Relaxed structures from a DFT study of Ta(HF)(NH) adsorbed on N-terminated ε-TaN(10-11)

They can include metastable forms and reference structures, such as a clean host or a free molecule. Learned potentials proposed many of the starting structures, and made any amorphous part.

A slab (FH2N49Ta49), relaxed in rev-vdW-DF2 with the first 56 atoms held:
101
Lattice="10.7408 0 0 0 10.4199 0 0 0 25" pbc="T T F"
N 3.712 1.023 6
N 9.083 3.628 6
N 3.712 6.233 6
N 9.083 8.838 6
Ta 5.541 0 6.553
Ta 0.17 2.605 6.553
Ta 5.541 5.21 6.553
Ta 0.17 7.815 6.553
Ta 2.224 0 6.961
N 7.594 0.559 6.961
Ta 7.594 2.605 6.961
N 2.224 3.164 6.961
Ta 2.224 5.21 6.961
N 7.594 5.769 6.961
Ta 7.594 7.815 6.961
N 2.224 8.374 6.961
Ta 9.648 0 7.369
Ta 4.277 2.605 7.369
Ta 9.648 5.21 7.369
Ta 4.277 7.815 7.369
N 0.735 1.023 7.922
N 6.106 3.628 7.922
N 0.735 6.233 7.922
N 6.106 8.838 7.922
N 5.292 1.023 8.447
N 10.662 3.628 8.447
N 5.292 6.233 8.447
N 10.662 8.838 8.447
Ta 7.12 0 9
Ta 1.75 2.605 9
Ta 7.12 5.21 9
Ta 1.75 7.815 9
Ta 3.803 0 9.408
N 9.174 0.559 9.408
Ta 9.174 2.605 9.408
N 3.803 3.164 9.408
Ta 3.803 5.21 9.408
N 9.174 5.769 9.408
Ta 9.174 7.815 9.408
N 3.803 8.374 9.408
Ta 0.486 0 9.816
Ta 5.857 2.605 9.816
Ta 0.486 5.21 9.816
Ta 5.857 7.815 9.816
N 2.315 1.023 10.369
N 7.685 3.628 10.369
N 2.315 6.233 10.369
N 7.685 8.838 10.369
N 6.872 1.023 10.894
N 1.501 3.628 10.894
N 6.872 6.233 10.894
N 1.501 8.838 10.894
Ta 8.7 0 11.447
Ta 3.33 2.605 11.447
Ta 8.7 5.21 11.447
Ta 3.33 7.815 11.447
N 0.007 0.549 11.846
Ta 0.014 2.593 11.847
N 5.391 3.165 11.847
Ta 0.024 7.794 11.848
Ta 5.394 5.199 11.862
N 0.011 5.756 11.856
N 5.385 8.374 11.856
Ta 5.389 10.416 11.856
Ta 7.449 2.589 12.284
Ta 2.065 5.218 12.266
Ta 7.441 7.813 12.264
Ta 2.059 10.411 12.261
N 3.886 1.022 12.788
N 9.271 3.627 12.802
N 3.902 6.234 12.807
N 9.28 8.826 12.787
N 3.026 3.62 13.333
N 8.404 6.202 13.338
N 3.048 8.825 13.338
N 8.441 0.984 13.364
Ta 4.885 2.652 13.889
Ta 10.365 5.208 13.931
Ta 4.979 7.848 13.935
Ta 10.352 10.408 13.917
N 1.622 0.551 14.334
Ta 1.495 2.575 14.255
N 6.964 3.18 14.304
Ta 6.855 5.237 14.297
N 1.637 5.808 14.317
Ta 1.498 7.817 14.271
N 7.018 8.392 14.324
Ta 6.893 10.406 14.298
Ta 3.7 0.051 14.584
Ta 3.727 5.256 14.608
Ta 9.089 7.843 14.593
Ta 9.088 2.614 14.715
N 0.066 3.587 15.14
N 5.37 6.237 15.157
N 0.004 8.784 15.16
N 5.326 1.044 15.268
Ta 6.664 2.315 16.155
N 8.389 2.99 16.696
H 7.426 0.25 17.037
H 9.171 3.126 17.34
F 6.896 0.668 17.765

A slab (FH2N49Ta49), relaxed in rev-vdW-DF2 with the first 56 atoms held:
101
Lattice="10.7408 0 0 0 10.4199 0 0 0 25" pbc="T T F"
N 3.712 1.023 6
N 9.083 3.628 6
N 3.712 6.233 6
N 9.083 8.838 6
Ta 5.541 0 6.553
Ta 0.17 2.605 6.553
Ta 5.541 5.21 6.553
Ta 0.17 7.815 6.553
Ta 2.224 0 6.961
N 7.594 0.559 6.961
Ta 7.594 2.605 6.961
N 2.224 3.164 6.961
Ta 2.224 5.21 6.961
N 7.594 5.769 6.961
Ta 7.594 7.815 6.961
N 2.224 8.374 6.961
Ta 9.648 0 7.369
Ta 4.277 2.605 7.369
Ta 9.648 5.21 7.369
Ta 4.277 7.815 7.369
N 0.735 1.023 7.922
N 6.106 3.628 7.922
N 0.735 6.233 7.922
N 6.106 8.838 7.922
N 5.292 1.023 8.447
N 10.662 3.628 8.447
N 5.292 6.233 8.447
N 10.662 8.838 8.447
Ta 7.12 0 9
Ta 1.75 2.605 9
Ta 7.12 5.21 9
Ta 1.75 7.815 9
Ta 3.803 0 9.408
N 9.174 0.559 9.408
Ta 9.174 2.605 9.408
N 3.803 3.164 9.408
Ta 3.803 5.21 9.408
N 9.174 5.769 9.408
Ta 9.174 7.815 9.408
N 3.803 8.374 9.408
Ta 0.486 0 9.816
Ta 5.857 2.605 9.816
Ta 0.486 5.21 9.816
Ta 5.857 7.815 9.816
N 2.315 1.023 10.369
N 7.685 3.628 10.369
N 2.315 6.233 10.369
N 7.685 8.838 10.369
N 6.872 1.023 10.894
N 1.501 3.628 10.894
N 6.872 6.233 10.894
N 1.501 8.838 10.894
Ta 8.7 0 11.447
Ta 3.33 2.605 11.447
Ta 8.7 5.21 11.447
Ta 3.33 7.815 11.447
N 0.021 5.785 11.799
Ta 5.385 10.414 11.846
N 0.01 0.548 11.88
Ta 0.028 2.587 11.872
N 5.38 3.162 11.856
Ta 5.393 5.203 11.852
Ta 0.011 7.819 11.864
N 5.384 8.373 11.858
Ta 7.439 2.597 12.263
Ta 2.084 5.198 12.256
Ta 7.439 7.825 12.268
Ta 2.058 10.418 12.27
N 3.893 1.018 12.788
N 9.28 3.621 12.815
N 3.923 6.232 12.794
N 9.257 8.849 12.82
N 8.419 6.19 13.316
N 3.044 8.821 13.332
N 8.416 1.002 13.377
N 3.03 3.582 13.352
Ta 10.386 5.228 13.829
Ta 4.957 2.631 13.924
Ta 4.984 7.826 13.946
Ta 10.329 10.402 13.967
Ta 6.847 0.012 14.261
N 1.607 0.593 14.33
Ta 1.468 2.612 14.312
N 6.975 3.183 14.29
N 1.665 5.797 14.295
Ta 1.514 7.801 14.253
N 6.973 8.438 14.283
Ta 6.956 5.203 14.45
Ta 3.709 0.047 14.596
Ta 3.751 5.245 14.598
Ta 8.992 2.721 14.656
Ta 9.034 7.708 14.653
N 5.353 0.988 15.159
N 5.354 6.2 15.199
N 10.736 8.694 15.228
N 0.033 3.715 15.357
N 8.107 6.383 16.043
Ta 9.55 4.983 16.34
H 0.099 7.772 16.649
H 7.455 6.7 16.775
F 0.102 7.043 17.348

A slab (FH2N49Ta49), relaxed in rev-vdW-DF2 with the first 56 atoms held:
101
Lattice="10.7408 0 0 0 10.4199 0 0 0 25" pbc="T T F"
N 3.712 1.023 6
N 9.083 3.628 6
N 3.712 6.233 6
N 9.083 8.838 6
Ta 5.541 0 6.553
Ta 0.17 2.605 6.553
Ta 5.541 5.21 6.553
Ta 0.17 7.815 6.553
Ta 2.224 0 6.961
N 7.594 0.559 6.961
Ta 7.594 2.605 6.961
N 2.224 3.164 6.961
Ta 2.224 5.21 6.961
N 7.594 5.769 6.961
Ta 7.594 7.815 6.961
N 2.224 8.374 6.961
Ta 9.648 0 7.369
Ta 4.277 2.605 7.369
Ta 9.648 5.21 7.369
Ta 4.277 7.815 7.369
N 0.735 1.023 7.922
N 6.106 3.628 7.922
N 0.735 6.233 7.922
N 6.106 8.838 7.922
N 5.292 1.023 8.447
N 10.662 3.628 8.447
N 5.292 6.233 8.447
N 10.662 8.838 8.447
Ta 7.12 0 9
Ta 1.75 2.605 9
Ta 7.12 5.21 9
Ta 1.75 7.815 9
Ta 3.803 0 9.408
N 9.174 0.559 9.408
Ta 9.174 2.605 9.408
N 3.803 3.164 9.408
Ta 3.803 5.21 9.408
N 9.174 5.769 9.408
Ta 9.174 7.815 9.408
N 3.803 8.374 9.408
Ta 0.486 0 9.816
Ta 5.857 2.605 9.816
Ta 0.486 5.21 9.816
Ta 5.857 7.815 9.816
N 2.315 1.023 10.369
N 7.685 3.628 10.369
N 2.315 6.233 10.369
N 7.685 8.838 10.369
N 6.872 1.023 10.894
N 1.501 3.628 10.894
N 6.872 6.233 10.894
N 1.501 8.838 10.894
Ta 8.7 0 11.447
Ta 3.33 2.605 11.447
Ta 8.7 5.21 11.447
Ta 3.33 7.815 11.447
N 0.005 0.549 11.847
N 5.382 3.172 11.84
Ta 0.026 7.798 11.848
Ta 5.395 0.004 11.881
Ta 0.013 2.594 11.853
Ta 5.392 5.208 11.856
N 0.021 5.76 11.853
N 5.392 8.38 11.86
Ta 7.436 2.581 12.245
Ta 2.075 5.214 12.273
Ta 7.448 7.812 12.275
Ta 2.052 10.413 12.256
N 3.873 1.025 12.786
N 9.266 3.625 12.794
N 3.915 6.233 12.81
N 9.284 8.831 12.791
N 3.053 8.829 13.333
N 8.433 0.988 13.365
N 3.022 3.61 13.35
N 8.428 6.194 13.352
Ta 10.344 0.006 13.921
Ta 4.872 2.638 13.888
Ta 10.383 5.243 13.919
Ta 4.997 7.834 13.936
N 6.913 3.127 14.182
Ta 6.908 0.003 14.323
N 1.608 0.554 14.328
Ta 1.465 2.589 14.27
N 1.659 5.809 14.32
Ta 1.508 7.823 14.277
N 7.033 8.438 14.319
Ta 6.938 5.202 14.429
Ta 3.655 0.037 14.56
Ta 3.762 5.263 14.616
Ta 9.116 7.829 14.597
Ta 9.036 2.667 14.668
N 0.013 3.615 15.145
N 5.41 6.243 15.174
N 0.011 8.795 15.163
N 5.367 1.045 15.396
Ta 6.476 2.843 16.209
N 8.084 3.988 16.166
H 5.144 0.89 16.398
H 8.69 4.41 16.875
F 5.754 2.504 17.95

A slab (FH2N49Ta49), relaxed in rev-vdW-DF2 with the first 56 atoms held:
101
Lattice="10.7408 0 0 0 10.4199 0 0 0 25" pbc="T T F"
N 3.712 1.023 6
N 9.083 3.628 6
N 3.712 6.233 6
N 9.083 8.838 6
Ta 5.541 0 6.553
Ta 0.17 2.605 6.553
Ta 5.541 5.21 6.553
Ta 0.17 7.815 6.553
Ta 2.224 0 6.961
N 7.594 0.559 6.961
Ta 7.594 2.605 6.961
N 2.224 3.164 6.961
Ta 2.224 5.21 6.961
N 7.594 5.769 6.961
Ta 7.594 7.815 6.961
N 2.224 8.374 6.961
Ta 9.648 0 7.369
Ta 4.277 2.605 7.369
Ta 9.648 5.21 7.369
Ta 4.277 7.815 7.369
N 0.735 1.023 7.922
N 6.106 3.628 7.922
N 0.735 6.233 7.922
N 6.106 8.838 7.922
N 5.292 1.023 8.447
N 10.662 3.628 8.447
N 5.292 6.233 8.447
N 10.662 8.838 8.447
Ta 7.12 0 9
Ta 1.75 2.605 9
Ta 7.12 5.21 9
Ta 1.75 7.815 9
Ta 3.803 0 9.408
N 9.174 0.559 9.408
Ta 9.174 2.605 9.408
N 3.803 3.164 9.408
Ta 3.803 5.21 9.408
N 9.174 5.769 9.408
Ta 9.174 7.815 9.408
N 3.803 8.374 9.408
Ta 0.486 0 9.816
Ta 5.857 2.605 9.816
Ta 0.486 5.21 9.816
Ta 5.857 7.815 9.816
N 2.315 1.023 10.369
N 7.685 3.628 10.369
N 2.315 6.233 10.369
N 7.685 8.838 10.369
N 6.872 1.023 10.894
N 1.501 3.628 10.894
N 6.872 6.233 10.894
N 1.501 8.838 10.894
Ta 8.7 0 11.447
Ta 3.33 2.605 11.447
Ta 8.7 5.21 11.447
Ta 3.33 7.815 11.447
N 0.003 0.562 11.846
Ta 5.403 5.182 11.849
Ta 0.02 2.599 11.854
N 5.393 3.142 11.867
N 0.017 5.764 11.854
Ta 0.028 7.805 11.865
N 5.38 8.373 11.854
Ta 5.375 10.418 11.862
Ta 7.451 2.607 12.28
Ta 2.081 5.214 12.261
Ta 7.43 7.812 12.264
Ta 2.055 10.41 12.265
N 3.878 1.028 12.804
N 9.275 3.624 12.804
N 3.927 6.221 12.784
N 9.262 8.826 12.792
N 3.069 3.621 13.319
N 8.419 6.215 13.333
N 3.07 8.807 13.35
N 8.391 0.988 13.378
Ta 4.984 2.577 13.943
Ta 10.346 5.241 13.926
Ta 4.986 7.792 13.929
Ta 10.279 10.402 13.884
N 1.552 0.623 14.248
Ta 1.536 2.663 14.268
N 7.017 3.181 14.336
Ta 6.889 5.191 14.274
N 1.673 5.794 14.32
Ta 1.544 7.794 14.29
N 6.999 8.373 14.337
Ta 6.825 10.386 14.278
Ta 3.739 5.241 14.593
Ta 9.097 7.824 14.595
Ta 9.11 2.64 14.658
Ta 3.628 10.395 14.7
N 0.056 3.647 15.125
N 5.344 0.932 15.165
N 5.393 6.167 15.164
N 0.017 8.779 15.4
N 10.086 1.058 15.794
Ta 1.119 10.29 16.145
H 9.357 0.574 16.353
H 0.055 8.493 17.078
F 0.485 8.944 17.872
